Relaxed structures: Cmcm Hf3AlN(001) on F-43m CdSe(110)

7 cells of Hf3AlN(001) on 5 of CdSe(110), with [1-10] along [001]; the film is strained by +3.9% and −2.7% in the plane and −0.2% along its normal. The learned potential PET-MAD placed the film on the substrate, for up to three pairs of terminations. DFT then relaxed up to 6 Å on each side of the interface, with the rest of the substrate held and the rest of the film rigid, and the same atoms of each slab alone.

The strained slab of Cmcm Hf3AlN(001) alone (21 Al, 63 Hf and 21 N atoms), relaxed in r2SCAN+rVV10:
105
Lattice="0 6.1109 0 -21.6053 0 0 0 0 25.6" pbc="T T F"
Hf -3.853 0.643 7.12
Hf -0.767 1.515 7.12
Hf -19.286 2.389 7.12
Hf -16.199 3.261 7.12
Hf -13.113 4.134 7.12
Hf -10.026 5.007 7.12
Hf -6.94 5.88 7.12
N -8.88 0.769 7.282
N -5.794 1.642 7.282
N -2.707 2.515 7.282
N -21.226 3.388 7.282
N -18.14 4.261 7.282
N -15.053 5.134 7.282
N -11.967 6.007 7.282
Hf -16.989 0.003 7.731
Hf -13.902 0.876 7.731
Hf -10.816 1.749 7.731
Hf -7.729 2.622 7.731
Hf -4.643 3.495 7.731
Hf -1.556 4.368 7.731
Hf -20.075 5.241 7.731
Al -0.42 0.18 9.57
Hf -8.759 0.303 9.591
Al -18.938 1.053 9.57
Hf -5.673 1.176 9.591
Al -15.852 1.926 9.57
Hf -2.586 2.049 9.591
Al -12.765 2.799 9.57
Hf -21.105 2.922 9.591
Al -9.679 3.672 9.57
Hf -18.018 3.795 9.591
Al -6.592 4.545 9.57
Hf -14.932 4.668 9.591
Al -3.506 5.418 9.57
Hf -11.845 5.541 9.591
Hf -17.005 0.064 11.424
Hf -13.918 0.937 11.424
Hf -10.832 1.81 11.424
Hf -7.745 2.683 11.424
Hf -4.659 3.556 11.424
Hf -1.572 4.429 11.424
Hf -20.091 5.302 11.424
N -8.891 0.799 11.792
N -5.804 1.672 11.792
N -2.718 2.545 11.792
N -21.237 3.418 11.792
N -18.15 4.291 11.792
N -15.064 5.164 11.792
N -11.977 6.037 11.792
Hf -3.864 0.665 12.16
Hf -0.777 1.538 12.16
Hf -19.296 2.411 12.16
Hf -16.209 3.284 12.16
Hf -13.123 4.157 12.16
Hf -10.036 5.03 12.16
Hf -6.95 5.903 12.16
Hf -12.096 0.378 13.993
Al -20.434 0.493 13.978
Hf -9.01 1.251 13.993
Al -17.348 1.366 13.978
Hf -5.923 2.124 13.993
Al -14.261 2.239 13.978
Hf -2.837 2.997 13.993
Al -11.175 3.112 13.978
Hf -21.356 3.87 13.993
Al -8.088 3.985 13.978
Hf -18.269 4.743 13.993
Al -5.002 4.858 13.978
Hf -15.183 5.616 13.993
Al -1.915 5.731 13.978
Hf -3.86 0.651 15.82
Hf -0.774 1.524 15.82
Hf -19.293 2.397 15.82
Hf -16.206 3.27 15.82
Hf -13.12 4.143 15.82
Hf -10.033 5.016 15.82
Hf -6.947 5.889 15.82
N -8.887 0.781 16.159
N -5.801 1.654 16.159
N -2.714 2.527 16.159
N -21.233 3.4 16.159
N -18.147 4.273 16.159
N -15.06 5.146 16.159
N -11.974 6.019 16.159
Hf -17.006 0.064 16.551
Hf -13.919 0.937 16.551
Hf -10.833 1.81 16.551
Hf -7.747 2.683 16.551
Hf -4.66 3.556 16.551
Hf -1.574 4.429 16.551
Hf -20.092 5.302 16.551
Hf -8.767 0.311 18.29
Hf -5.68 1.185 18.29
Hf -2.594 2.058 18.29
Hf -21.113 2.93 18.29
Hf -18.026 3.804 18.29
Hf -14.94 4.676 18.29
Hf -11.853 5.55 18.29
Al -0.406 0.145 18.484
Al -18.925 1.018 18.484
Al -15.838 1.891 18.484
Al -12.752 2.764 18.484
Al -9.665 3.637 18.484
Al -6.579 4.51 18.484
Al -3.492 5.383 18.484

The interface (21 Al, 55 Cd, 63 Hf, 21 N and 55 Se atoms), relaxed in r2SCAN+rVV10:
215
Lattice="0 6.1109 0 -21.6053 0 0 0 0 50.4" pbc="T T F"
Se -19.439 1.693 7.595
Se -15.118 1.693 7.595
Se -10.797 1.693 7.595
Se -6.476 1.693 7.595
Se -2.155 1.693 7.595
Cd -21.601 0.479 8.327
Cd -17.279 0.479 8.327
Cd -12.958 0.479 8.327
Cd -8.637 0.479 8.327
Cd -4.316 0.479 8.327
Cd -19.44 3.071 9.82
Cd -15.119 3.071 9.82
Cd -10.798 3.071 9.82
Cd -6.477 3.071 9.82
Cd -2.156 3.071 9.82
Se -21.602 4.598 9.99
Se -17.281 4.598 9.99
Se -12.96 4.598 9.99
Se -8.639 4.598 9.99
Se -4.318 4.598 9.99
Cd -21.6 0.041 12.146
Cd -17.279 0.041 12.146
Cd -12.958 0.041 12.146
Cd -8.637 0.041 12.146
Cd -4.316 0.041 12.146
Se -19.44 1.574 12.057
Se -15.119 1.574 12.057
Se -10.798 1.574 12.057
Se -6.477 1.574 12.057
Se -2.156 1.574 12.057
Cd -19.445 3.055 14.252
Cd -15.124 3.055 14.252
Cd -10.803 3.055 14.252
Cd -6.482 3.055 14.252
Cd -2.16 3.055 14.252
Se -17.284 4.583 14.252
Se -12.963 4.583 14.252
Se -8.642 4.583 14.252
Se -4.321 4.583 14.252
Se 0 4.583 14.252
Cd -17.284 0 16.412
Cd -12.963 0 16.412
Cd -8.642 0 16.412
Cd -4.321 0 16.412
Cd 0 0 16.412
Se -19.445 1.528 16.412
Se -15.124 1.528 16.412
Se -10.803 1.528 16.412
Se -6.482 1.528 16.412
Se -2.16 1.528 16.412
Cd -19.445 3.055 18.573
Cd -15.124 3.055 18.573
Cd -10.803 3.055 18.573
Cd -6.482 3.055 18.573
Cd -2.16 3.055 18.573
Se -17.284 4.583 18.573
Se -12.963 4.583 18.573
Se -8.642 4.583 18.573
Se -4.321 4.583 18.573
Se 0 4.583 18.573
Cd -17.284 0 20.733
Cd -12.963 0 20.733
Cd -8.642 0 20.733
Cd -4.321 0 20.733
Cd 0 0 20.733
Se -19.445 1.528 20.733
Se -15.124 1.528 20.733
Se -10.803 1.528 20.733
Se -6.482 1.528 20.733
Se -2.16 1.528 20.733
Cd -19.445 3.055 22.894
Cd -15.124 3.055 22.894
Cd -10.803 3.055 22.894
Cd -6.482 3.055 22.894
Cd -2.16 3.055 22.894
Se -17.284 4.583 22.894
Se -12.963 4.583 22.894
Se -8.642 4.583 22.894
Se -4.321 4.583 22.894
Se 0 4.583 22.894
Cd -17.297 0.178 24.845
Cd -12.849 0.207 24.882
Se -2.265 1.319 24.924
Cd -21.573 0.069 25.002
Se -10.617 1.52 25.012
Se -15.09 1.578 25.032
Se -19.445 1.623 25.123
Se -6.492 1.563 25.176
Cd -8.519 5.957 25.194
Cd -4.476 5.955 25.197
Se -0.088 4.202 26.752
Cd -15.173 3.383 26.905
Se -12.895 4.655 26.893
Cd -2.353 2.784 27.054
Cd -10.732 3.118 27.087
Se -17.258 4.984 27.097
Cd -19.253 3.246 27.238
Se -4.353 4.397 27.422
Se -8.655 4.633 27.517
Cd -6.566 2.873 27.599
Cd -0.061 5.099 29.144
Se -11.586 1.719 29.191
Se -6.252 0.836 29.308
Cd -13.121 5.524 29.311
Cd -16.353 6.087 29.33
Se -2.534 1.242 29.443
Se -15.451 2.597 29.414
Se -19.056 2.939 29.939
Cd -9.64 5.788 29.903
Cd -3.469 4.377 29.986
Al -1.807 2.658 31.343
Hf -13.725 2.993 31.446
Hf -4.415 0.836 31.465
Hf -7.489 1.396 31.502
Al -20.753 1.677 31.46
Hf -10.574 2.383 31.51
Al -5.575 3.524 31.523
Hf -16.81 3.877 31.477
Al -8.205 4.129 31.55
Al -17.657 0.583 31.632
Hf -19.919 4.881 31.579
Al -11.713 5.036 31.603
Al -14.594 5.883 31.565
Hf -1.243 5.915 31.572
Hf -3.404 4.378 33.189
Hf -9.586 6.071 33.248
Hf -12.636 0.872 33.431
Hf -15.732 1.695 33.449
Hf -18.823 2.56 33.428
Hf -0.279 3.473 33.438
Hf -6.455 5.316 33.448
N -4.508 0.194 33.682
N -7.64 1.033 33.722
N -10.697 1.872 33.709
N -13.798 2.714 33.698
N -16.88 3.573 33.718
N -1.45 5.4 33.744
N -19.947 4.492 33.768
Hf -2.579 1.19 33.971
Hf -5.689 2.068 34.029
Hf -14.949 4.563 34.009
Hf -21.082 0.265 34.079
Hf -8.778 2.864 34.09
Hf -11.88 3.733 34.059
Hf -18.01 5.42 34.102
Al -16.062 0.382 35.929
Hf -7.747 0.547 35.929
Al -19.143 1.267 35.931
Hf -10.83 1.399 35.926
Al -0.67 2.151 35.925
Hf -13.916 2.292 35.937
Hf -16.985 3.131 35.948
Al -3.74 3.063 35.877
Al -6.815 3.921 35.93
Hf -20.081 3.998 35.949
Al -9.905 4.793 35.899
Hf -1.584 4.916 35.904
Al -13.01 5.635 35.915
Hf -4.637 5.819 35.904
Hf -21.104 0.274 37.773
Hf -2.585 1.147 37.773
Hf -5.672 2.02 37.773
Hf -8.758 2.893 37.773
Hf -11.845 3.766 37.773
Hf -14.931 4.639 37.773
Hf -18.018 5.512 37.773
N -4.526 0.14 38.14
N -7.613 1.013 38.14
N -10.699 1.886 38.14
N -13.786 2.759 38.14
N -16.872 3.632 38.14
N -19.959 4.505 38.14
N -1.44 5.378 38.14
Hf -9.555 0 38.479
Hf -12.641 0.873 38.479
Hf -15.728 1.746 38.479
Hf -18.814 2.619 38.479
Hf -0.295 3.492 38.479
Hf -3.382 4.365 38.479
Hf -6.468 5.238 38.479
Hf -4.409 0.567 40.344
Hf -7.496 1.44 40.344
Hf -10.582 2.313 40.344
Hf -13.669 3.186 40.344
Hf -16.755 4.059 40.344
Hf -19.842 4.931 40.344
Hf -1.323 5.804 40.344
Al -17.662 0.741 40.351
Al -20.748 1.614 40.351
Al -2.229 2.487 40.351
Al -5.316 3.36 40.351
Al -8.402 4.233 40.351
Al -11.489 5.106 40.351
Al -14.575 5.979 40.351
Hf -9.544 0.033 42.239
Hf -12.63 0.906 42.239
Hf -15.717 1.779 42.239
Hf -18.803 2.652 42.239
Hf -0.284 3.525 42.239
Hf -3.371 4.398 42.239
Hf -6.457 5.271 42.239
N -4.512 0.175 42.677
N -7.599 1.048 42.677
N -10.685 1.921 42.677
N -13.772 2.794 42.677
N -16.858 3.667 42.677
N -19.945 4.54 42.677
N -1.426 5.413 42.677
Hf -21.088 0.294 42.814
Hf -2.57 1.167 42.814
Hf -5.656 2.04 42.814
Hf -8.742 2.913 42.814
Hf -11.829 3.786 42.814
Hf -14.915 4.659 42.814
Hf -18.002 5.532 42.814

The strained slab of Cmcm Hf3AlN(001) alone (21 Al, 63 Hf and 21 N atoms), relaxed in r2SCAN+rVV10:
105
Lattice="0 6.1109 0 -21.6053 0 0 0 0 25.6" pbc="T T F"
Al -17.666 0.683 7.109
Al -20.752 1.556 7.109
Al -2.233 2.429 7.109
Al -5.32 3.302 7.109
Al -8.406 4.175 7.109
Al -11.493 5.048 7.109
Al -14.579 5.921 7.109
Hf -4.41 0.545 7.303
Hf -7.497 1.418 7.303
Hf -10.583 2.291 7.303
Hf -13.67 3.164 7.303
Hf -16.756 4.037 7.303
Hf -19.843 4.91 7.303
Hf -1.324 5.783 7.303
Hf -12.645 0.817 9.025
Hf -15.732 1.69 9.025
Hf -18.819 2.563 9.025
Hf -0.299 3.436 9.025
Hf -3.386 4.309 9.025
Hf -6.473 5.182 9.025
Hf -9.559 6.055 9.025
N -4.525 0.106 9.425
N -7.612 0.979 9.425
N -10.698 1.852 9.425
N -13.784 2.725 9.425
N -16.871 3.599 9.425
N -19.957 4.471 9.425
N -1.439 5.344 9.425
Hf -21.104 0.238 9.788
Hf -2.585 1.111 9.788
Hf -5.671 1.984 9.788
Hf -8.758 2.857 9.788
Hf -11.844 3.73 9.788
Hf -14.93 4.603 9.788
Hf -18.017 5.476 9.788
Al -16.071 0.404 11.607
Hf -7.738 0.506 11.611
Al -19.157 1.277 11.607
Hf -10.824 1.379 11.611
Al -0.638 2.15 11.607
Hf -13.91 2.252 11.611
Al -3.725 3.023 11.607
Hf -16.997 3.124 11.611
Al -6.811 3.896 11.607
Hf -20.084 3.998 11.611
Al -9.898 4.769 11.607
Hf -1.565 4.87 11.611
Al -12.984 5.642 11.607
Hf -4.651 5.743 11.611
Hf -21.102 0.249 13.452
Hf -2.583 1.122 13.452
Hf -5.669 1.995 13.452
Hf -8.756 2.868 13.452
Hf -11.842 3.741 13.452
Hf -14.928 4.614 13.452
Hf -18.015 5.487 13.452
N -4.524 0.115 13.818
N -7.61 0.988 13.818
N -10.697 1.861 13.818
N -13.783 2.734 13.818
N -16.87 3.607 13.818
N -19.956 4.48 13.818
N -1.437 5.353 13.818
Hf -12.639 0.848 14.157
Hf -15.725 1.721 14.157
Hf -18.811 2.594 14.157
Hf -0.293 3.467 14.157
Hf -3.379 4.34 14.157
Hf -6.466 5.213 14.157
Hf -9.552 6.086 14.157
Hf -4.407 0.542 16.022
Al -17.659 0.716 16.03
Hf -7.493 1.415 16.022
Al -20.746 1.589 16.03
Hf -10.58 2.288 16.022
Al -2.227 2.462 16.03
Hf -13.666 3.161 16.022
Al -5.313 3.335 16.03
Hf -16.753 4.034 16.022
Al -8.4 4.208 16.03
Hf -19.839 4.907 16.022
Al -11.486 5.081 16.03
Hf -1.32 5.78 16.022
Al -14.573 5.954 16.03
Hf -9.541 0.008 17.917
Hf -12.628 0.881 17.917
Hf -15.714 1.754 17.917
Hf -18.801 2.627 17.917
Hf -0.282 3.5 17.917
Hf -3.368 4.373 17.917
Hf -6.455 5.246 17.917
N -4.51 0.15 18.356
N -7.596 1.024 18.356
N -10.683 1.897 18.356
N -13.769 2.769 18.356
N -16.855 3.642 18.356
N -19.942 4.516 18.356
N -1.423 5.388 18.356
Hf -21.086 0.269 18.493
Hf -2.567 1.142 18.493
Hf -5.653 2.015 18.493
Hf -8.74 2.888 18.493
Hf -11.826 3.761 18.493
Hf -14.913 4.634 18.493
Hf -17.999 5.507 18.493
